Relaxed structures from a DFT study of Cu on W's site at the 1/2⟨111⟩ 71° mixed dislocation in W (Im-3m)

They can include metastable forms and reference structures, such as a clean host or a free molecule. Learned potentials proposed many of the starting structures, and made any amorphous part.

The defect in the dipole's cell (CuW608), relaxed in PBEsol with the first 414 atoms held:
609
Lattice="37.532 0 -0.4553 1.2473 31.2353 0.4388 0 0 8.1959" pbc="T T T"
W 36.922 8.81 -0.157
W 33.022 10.916 -0.154
W 36.726 13.341 -0.213
W 25.342 1.913 -0.13
W 33.29 2.059 -0.055
W 29.279 4.149 -0.1
W 21.42 4.219 -0.142
W 37.208 4.397 -0.07
W 25.363 6.362 -0.116
W 33.159 6.452 -0.11
W 17.566 6.561 -0.118
W 29.231 8.595 -0.12
W 21.526 8.669 -0.101
W 25.385 10.83 -0.106
W 17.797 11.057 -0.054
W 37.399 0.061 0.01
W 13.908 8.953 -0.039
W 6.756 9.249 0.12
W 10.371 11.446 0.058
W 6.653 13.708 0.131
W 2.994 11.273 0.212
W 3.523 6.744 0.343
W 3.838 2.419 0.469
W 7.911 0.322 0.568
W 7.907 4.784 0.565
W 15.943 0.062 0.672
W 20.04 2.066 0.737
W 11.978 2.424 0.666
W 35.546 11.012 0.735
W 27.98 1.911 0.811
W 24.043 4.155 0.781
W 31.907 4.207 0.823
W 16.131 4.413 0.751
W 27.957 6.356 0.797
W 20.171 6.474 0.792
W 35.771 6.537 0.798
W 12.288 6.76 0.789
W 24.091 8.611 0.802
W 31.803 8.641 0.783
W 16.423 8.842 0.838
W 27.934 10.818 0.79
W 20.313 10.959 0.836
W 35.968 2.169 0.872
W 12.826 11.303 0.92
W 16.62 13.393 0.892
W 9.076 9.259 1.008
W 9.16 13.718 0.997
W 12.926 15.843 0.955
W 9.161 18.182 1.005
W 5.337 20.39 1.029
W 12.977 20.359 0.983
W 1.452 22.523 1.033
W 9.16 22.655 1.008
W 13.052 24.835 1.013
W 5.264 24.85 1.003
W 1.271 26.945 0.972
W 9.16 27.111 1.008
W 5.193 29.272 0.968
W 13.122 29.267 1.047
W 5.451 11.428 1.072
W 1.678 13.475 1.123
W 5.385 15.907 1.051
W 1.591 18.018 1.079
W 1.912 8.925 1.174
W 2.36 4.516 1.311
W 6.277 6.861 1.318
W 33.258 31.059 1.315
W 2.561 0.18 1.399
W 6.558 2.53 1.437
W 37.383 29.07 1.386
W 10.575 0.283 1.526
W 37.806 20.226 1.523
W 37.581 24.701 1.46
W 14.682 2.297 1.61
W 10.719 4.663 1.593
W 34.229 13.221 1.635
W 37.92 15.684 1.569
W 22.698 1.971 1.667
W 30.627 1.967 1.747
W 26.66 4.128 1.707
W 18.784 4.309 1.671
W 34.549 4.293 1.742
W 22.768 6.404 1.702
W 30.556 6.389 1.712
W 14.949 6.658 1.708
W 26.66 8.584 1.707
W 18.968 8.748 1.732
W 34.368 8.715 1.682
W 30.483 10.849 1.685
W 22.843 10.88 1.731
W 11.452 9.096 1.848
W 15.3 11.17 1.795
W 19.111 13.28 1.779
W 15.421 15.735 1.838
W 7.911 11.514 1.931
W 11.654 13.638 1.864
W 7.902 15.95 1.929
W 11.69 18.141 1.892
W 15.507 20.279 1.878
W 7.886 20.421 1.924
W 4.017 22.598 1.932
W 11.729 22.629 1.912
W 15.649 24.765 1.923
W 7.863 24.883 1.917
W 3.912 27.032 1.891
W 11.777 27.084 1.933
W 7.839 29.327 1.903
W 4.376 9.074 2.019
W 4.16 13.613 1.998
W 4.102 18.114 1.963
W 15.78 29.173 1.978
W 19.877 31.177 2.043
W 0.517 11.131 2.072
W 0.861 6.637 2.158
W 35.952 31.177 2.249
W 5.245 0.282 2.342
W 1.129 2.289 2.257
W 5.096 4.655 2.27
W 9.261 2.533 2.429
W 13.256 0.18 2.469
W 17.369 2.176 2.541
W 9.531 6.867 2.54
W 36.726 13.341 2.519
W 25.342 1.913 2.602
W 29.279 4.149 2.632
W 21.42 4.219 2.59
W 13.451 4.529 2.555
W 25.363 6.362 2.616
W 33.159 6.452 2.622
W 17.566 6.561 2.614
W 29.231 8.595 2.612
W 21.526 8.669 2.631
W 36.922 8.81 2.575
W 25.385 10.83 2.626
W 33.022 10.916 2.578
W 37.399 0.061 2.742
W 33.29 2.059 2.677
W 37.208 4.397 2.662
W 13.908 8.953 2.693
W 17.797 11.057 2.678
W 14.137 13.515 2.74
W 10.371 11.446 2.79
W 10.42 15.925 2.807
W 14.206 18.062 2.78
W 6.628 18.173 2.849
W 10.435 20.409 2.82
W 6.588 22.644 2.835
W 14.294 22.57 2.815
W 2.66 24.786 2.824
W 10.456 24.877 2.831
W 6.541 27.09 2.815
W 2.529 29.18 2.769
W 10.478 29.326 2.844
W 6.756 9.249 2.852
W 2.994 11.273 2.944
W 6.653 13.708 2.863
W 2.88 15.809 2.904
W 2.798 20.323 2.869
W 14.401 27.02 2.856
W 3.523 6.744 3.075
W 3.838 2.419 3.201
W 7.911 0.322 3.3
W 7.907 4.784 3.297
W 15.943 0.062 3.404
W 11.978 2.424 3.398
W 27.98 1.911 3.543
W 20.04 2.066 3.469
W 24.043 4.155 3.513
W 16.131 4.413 3.483
W 27.957 6.356 3.529
W 20.171 6.474 3.524
W 35.771 6.537 3.53
W 12.288 6.76 3.521
W 24.091 8.611 3.534
W 31.803 8.641 3.515
W 27.934 10.818 3.522
W 35.546 11.012 3.467
W 35.968 2.169 3.604
W 31.907 4.207 3.555
W 16.423 8.842 3.57
W 20.313 10.959 3.568
W 16.62 13.393 3.624
W 9.076 9.259 3.741
W 12.826 11.303 3.652
W 9.16 13.718 3.729
W 12.926 15.843 3.687
W 9.161 18.182 3.737
W 12.977 20.359 3.715
W 9.16 22.655 3.74
W 13.052 24.835 3.745
W 5.264 24.85 3.735
W 1.271 26.945 3.704
W 9.16 27.111 3.74
W 5.193 29.272 3.7
W 5.451 11.428 3.804
W 5.385 15.907 3.783
W 1.591 18.018 3.811
W 5.337 20.39 3.761
W 1.452 22.523 3.765
W 13.122 29.267 3.779
W 1.912 8.925 3.906
W 1.678 13.475 3.855
W 2.36 4.516 4.043
W 6.277 6.861 4.05
W 33.258 31.059 4.047
W 2.561 0.18 4.131
W 37.383 29.07 4.118
W 6.558 2.53 4.169
W 37.581 24.701 4.192
W 10.576 0.283 4.258
W 14.682 2.297 4.342
W 10.719 4.663 4.325
W 37.92 15.684 4.301
W 37.806 20.226 4.255
W 22.698 1.971 4.399
W 26.66 4.128 4.439
W 18.784 4.309 4.403
W 22.768 6.404 4.434
W 30.556 6.389 4.444
W 14.949 6.658 4.44
W 26.66 8.584 4.439
W 34.368 8.715 4.414
W 30.483 10.849 4.417
W 34.229 13.221 4.367
W 30.627 1.967 4.479
W 34.549 4.293 4.474
W 18.968 8.748 4.464
W 22.843 10.88 4.463
W 15.3 11.17 4.526
W 19.111 13.28 4.511
W 11.452 9.096 4.58
W 11.655 13.638 4.596
W 15.421 15.735 4.57
W 11.69 18.141 4.624
W 15.507 20.279 4.61
W 11.729 22.629 4.644
W 7.863 24.883 4.649
W 3.912 27.032 4.623
W 7.839 29.327 4.635
W 7.911 11.514 4.663
W 4.16 13.613 4.73
W 7.902 15.95 4.661
W 4.102 18.114 4.695
W 7.886 20.421 4.656
W 4.017 22.598 4.664
W 15.649 24.765 4.655
W 11.777 27.084 4.665
W 15.78 29.173 4.71
W 4.376 9.074 4.751
W 0.517 11.131 4.804
W 19.877 31.177 4.775
W 0.861 6.637 4.89
W 1.129 2.289 4.989
W 5.096 4.655 5.002
W 35.952 31.177 4.981
W 5.245 0.282 5.074
W 13.256 0.18 5.201
W 9.261 2.533 5.161
W 25.342 1.913 5.334
W 17.369 2.176 5.273
W 21.42 4.219 5.322
W 13.451 4.529 5.287
W 25.363 6.362 5.348
W 17.566 6.561 5.346
W 9.53 6.866 5.272
W 29.231 8.595 5.344
W 36.922 8.81 5.307
W 33.022 10.916 5.31
W 36.726 13.341 5.251
W 33.29 2.059 5.409
W 29.279 4.149 5.364
W 37.207 4.397 5.394
W 33.159 6.452 5.354
W 21.526 8.669 5.363
W 13.908 8.953 5.425
W 25.385 10.83 5.358
W 17.797 11.057 5.41
W 37.399 0.061 5.474
W 10.371 11.446 5.522
W 14.137 13.515 5.472
W 10.42 15.925 5.539
W 14.206 18.062 5.511
W 14.294 22.57 5.547
W 6.541 27.09 5.547
W 2.529 29.18 5.501
W 6.756 9.249 5.584
W 6.653 13.708 5.595
W 2.88 15.809 5.636
W 6.628 18.173 5.581
W 2.798 20.323 5.601
W 10.435 20.409 5.552
W 6.588 22.644 5.567
W 2.66 24.786 5.556
W 10.456 24.877 5.563
W 14.401 27.02 5.588
W 10.478 29.326 5.576
W 2.994 11.273 5.676
W 3.523 6.744 5.807
W 3.838 2.419 5.933
W 7.911 0.322 6.032
W 7.907 4.784 6.029
W 15.943 0.062 6.136
W 11.978 2.424 6.13
W 20.04 2.066 6.201
W 24.043 4.155 6.245
W 16.131 4.413 6.215
W 31.803 8.641 6.246
W 35.546 11.012 6.199
W 27.98 1.911 6.275
W 35.968 2.169 6.336
W 31.907 4.207 6.287
W 27.957 6.356 6.261
W 20.171 6.474 6.256
W 35.771 6.537 6.262
W 12.288 6.76 6.253
W 24.091 8.611 6.266
W 16.423 8.842 6.302
W 27.934 10.818 6.254
W 20.313 10.959 6.3
W 12.826 11.303 6.384
W 16.62 13.393 6.356
W 12.926 15.843 6.419
W 12.977 20.359 6.447
W 1.271 26.945 6.436
W 5.193 29.272 6.432
W 9.076 9.26 6.472
W 5.451 11.428 6.536
W 9.16 13.718 6.46
W 5.385 15.907 6.515
W 1.591 18.018 6.543
W 9.161 18.182 6.469
W 5.337 20.39 6.493
W 1.452 22.523 6.497
W 9.16 22.655 6.472
W 13.052 24.835 6.477
W 5.264 24.85 6.467
W 9.16 27.111 6.472
W 13.122 29.267 6.511
W 1.912 8.925 6.638
W 1.678 13.475 6.587
W 2.36 4.516 6.775
W 6.277 6.861 6.782
W 33.258 31.059 6.779
W 2.561 0.18 6.863
W 6.558 2.53 6.901
W 37.581 24.701 6.924
W 37.383 29.07 6.85
W 10.575 0.283 6.99
W 37.92 15.684 7.033
W 37.806 20.226 6.987
W 22.698 1.971 7.132
W 14.682 2.297 7.074
W 18.784 4.309 7.135
W 10.719 4.663 7.057
W 34.368 8.715 7.146
W 30.483 10.849 7.149
W 34.229 13.221 7.099
W 30.627 1.967 7.211
W 26.66 4.128 7.171
W 34.549 4.293 7.206
W 22.768 6.404 7.166
W 30.556 6.389 7.176
W 14.949 6.658 7.172
W 26.66 8.584 7.171
W 18.968 8.748 7.196
W 22.843 10.88 7.195
W 19.111 13.28 7.243
W 11.452 9.096 7.312
W 15.3 11.17 7.259
W 11.654 13.638 7.328
W 15.421 15.735 7.302
W 15.507 20.279 7.342
W 7.911 11.514 7.395
W 7.902 15.95 7.393
W 4.102 18.114 7.427
W 11.69 18.141 7.356
W 7.886 20.421 7.388
W 4.017 22.598 7.396
W 11.729 22.629 7.376
W 15.649 24.765 7.387
W 7.863 24.883 7.381
W 3.912 27.032 7.355
W 11.777 27.084 7.397
W 15.78 29.173 7.442
W 7.839 29.327 7.367
W 4.376 9.074 7.483
W 0.517 11.131 7.536
W 4.16 13.613 7.462
W 19.877 31.177 7.507
W 0.861 6.637 7.622
W 1.129 2.289 7.721
W 5.096 4.655 7.734
W 35.952 31.177 7.713
W 5.245 0.282 7.806
W 13.256 0.18 7.933
W 9.261 2.532 7.893
W 17.369 2.176 8.005
W 13.451 4.529 8.019
W 9.531 6.866 8.004
W 14.137 13.515 8.204
W 14.206 18.062 8.244
W 2.529 29.18 8.234
W 10.42 15.925 8.271
W 6.628 18.173 8.313
W 2.798 20.323 8.333
W 10.435 20.409 8.284
W 6.588 22.644 8.299
W 14.294 22.57 8.279
W 2.66 24.786 8.288
W 10.456 24.877 8.295
W 14.401 27.02 8.32
W 6.541 27.09 8.279
W 10.478 29.326 8.308
W 2.88 15.809 8.368
W 29.192 13.069 -0.137
W 21.614 13.177 -0.067
W 26.418 24.321 0.225
W 22.391 26.693 0.16
W 22.57 31.051 0.247
W 26.565 28.697 0.295
W 30.575 30.958 0.374
W 30.729 26.588 0.455
W 34.692 28.951 0.458
W 35.294 20.113 0.641
W 34.957 24.602 0.556
W 31.717 13.129 0.75
W 35.43 15.557 0.688
W 31.652 17.64 0.715
W 31.392 22.184 0.681
W 24.13 13.097 0.821
W 27.918 15.293 0.783
W 24.166 17.599 0.842
W 27.889 19.741 0.762
W 24.383 22.122 0.814
W 20.398 15.503 0.874
W 16.709 17.96 0.933
W 20.522 20.068 0.914
W 16.854 22.492 0.981
W 20.89 24.576 1.002
W 17.041 26.929 1.042
W 25.127 26.549 1.13
W 21.149 28.935 1.107
W 25.246 30.952 1.192
W 29.266 28.711 1.286
W 29.523 24.381 1.413
W 33.46 26.724 1.406
W 33.884 22.319 1.537
W 34.134 17.772 1.59
W 30.35 19.832 1.636
W 26.729 21.994 1.642
W 26.659 13.059 1.708
W 30.433 15.339 1.661
W 26.662 17.525 1.712
W 22.893 15.394 1.757
W 19.202 17.846 1.819
W 22.991 19.929 1.785
W 19.401 22.396 1.872
W 23.559 24.466 1.927
W 19.7 26.821 1.963
W 23.858 28.797 2.055
W 27.923 26.46 2.165
W 31.984 28.822 2.249
W 27.909 30.916 2.15
W 36.144 26.841 2.33
W 36.422 22.428 2.414
W 32.293 24.494 2.375
W 32.937 15.437 2.54
W 36.623 17.9 2.472
W 32.808 19.981 2.499
W 29.191 13.069 2.596
W 25.398 15.314 2.635
W 29.159 17.546 2.577
W 25.444 19.792 2.647
W 29.022 21.991 2.61
W 21.614 13.177 2.665
W 17.91 15.62 2.722
W 21.686 17.72 2.7
W 21.924 22.281 2.739
W 18.025 20.183 2.765
W 18.262 24.678 2.83
W 22.39 26.695 2.894
W 18.457 29.06 2.905
W 26.348 24.367 2.954
W 26.565 28.702 3.027
W 22.569 31.052 2.978
W 30.575 30.959 3.106
W 30.725 26.583 3.185
W 34.692 28.95 3.19
W 34.957 24.602 3.288
W 35.43 15.558 3.42
W 31.65 17.638 3.447
W 35.295 20.112 3.373
W 31.408 22.178 3.427
W 31.717 13.129 3.482
W 27.919 15.293 3.515
W 27.895 19.736 3.51
W 24.131 13.098 3.553
W 20.398 15.504 3.607
W 24.168 17.605 3.577
W 20.522 20.07 3.647
W 24.37 22.123 3.564
W 16.709 17.96 3.666
W 16.856 22.492 3.713
W 20.886 24.576 3.736
W 17.041 26.929 3.775
W 21.149 28.934 3.839
W 25.136 26.549 3.877
W 25.247 30.952 3.924
W 29.264 28.708 4.017
W 29.543 24.379 4.145
W 33.462 26.724 4.137
W 34.133 17.771 4.322
W 33.894 22.317 4.268
W 26.659 13.059 4.44
W 30.434 15.339 4.392
W 26.657 17.523 4.444
W 30.35 19.827 4.375
W 26.71 21.968 4.442
W 22.894 15.393 4.488
W 22.993 19.93 4.517
W 19.201 17.847 4.551
W 19.406 22.396 4.603
W 23.561 24.468 4.658
W 19.7 26.822 4.695
W 23.855 28.801 4.788
W 27.929 26.452 4.903
W 27.91 30.915 4.883
W 31.983 28.823 4.979
W 36.425 22.429 5.147
W 32.298 24.496 5.106
W 36.145 26.841 5.062
W 36.623 17.9 5.204
W 32.808 19.978 5.232
W 29.192 13.068 5.327
W 32.937 15.437 5.272
W 29.16 17.539 5.311
W 21.614 13.178 5.398
W 25.4 15.315 5.367
W 21.683 17.722 5.432
W 25.448 19.799 5.4
W 29.002 22.009 5.367
W 17.91 15.62 5.454
W 18.024 20.184 5.497
W 21.929 22.283 5.478
W 18.261 24.677 5.562
W 22.394 26.694 5.629
W 18.457 29.06 5.638
W 26.381 24.292 5.703
W 22.568 31.053 5.711
W 26.567 28.698 5.76
W 30.575 30.959 5.838
W 30.736 26.592 5.914
W 34.692 28.951 5.921
W 34.958 24.601 6.02
W 35.295 20.112 6.105
W 31.717 13.128 6.214
W 27.918 15.293 6.247
W 35.43 15.557 6.152
W 31.65 17.642 6.18
W 27.894 19.737 6.245
W 31.41 22.18 6.155
W 24.131 13.098 6.285
W 20.399 15.504 6.338
W 24.163 17.597 6.305
W 24.396 22.146 6.306
W 16.709 17.96 6.398
W 20.523 20.07 6.378
W 16.856 22.491 6.445
W 20.887 24.577 6.467
W 17.041 26.929 6.506
W 25.141 26.539 6.603
W 21.149 28.935 6.57
W 25.248 30.952 6.656
W 29.265 28.709 6.75
W 29.58 24.388 6.876
W 33.463 26.725 6.869
W 33.89 22.318 7.001
W 30.433 15.34 7.123
W 34.134 17.772 7.054
W 30.344 19.837 7.108
Cu 26.709 21.947 7.115
W 26.66 13.059 7.172
W 22.894 15.394 7.221
W 26.658 17.521 7.177
W 22.996 19.933 7.247
W 19.201 17.847 7.282
W 19.403 22.397 7.334
W 23.573 24.457 7.388
W 19.701 26.822 7.427
W 23.855 28.801 7.518
W 27.937 26.453 7.628
W 27.909 30.916 7.615
W 31.984 28.823 7.713
W 32.301 24.497 7.843
W 36.145 26.841 7.795
W 36.623 17.9 7.936
W 36.423 22.428 7.879
W 32.937 15.437 8.004
W 29.163 17.539 8.044
W 32.807 19.98 7.964
W 25.401 15.315 8.1
W 25.443 19.796 8.113
W 28.98 22.034 8.057
W 17.91 15.62 8.186
W 21.685 17.724 8.163
W 18.025 20.183 8.229
W 21.917 22.281 8.206
W 18.261 24.678 8.294
W 18.457 29.06 8.37
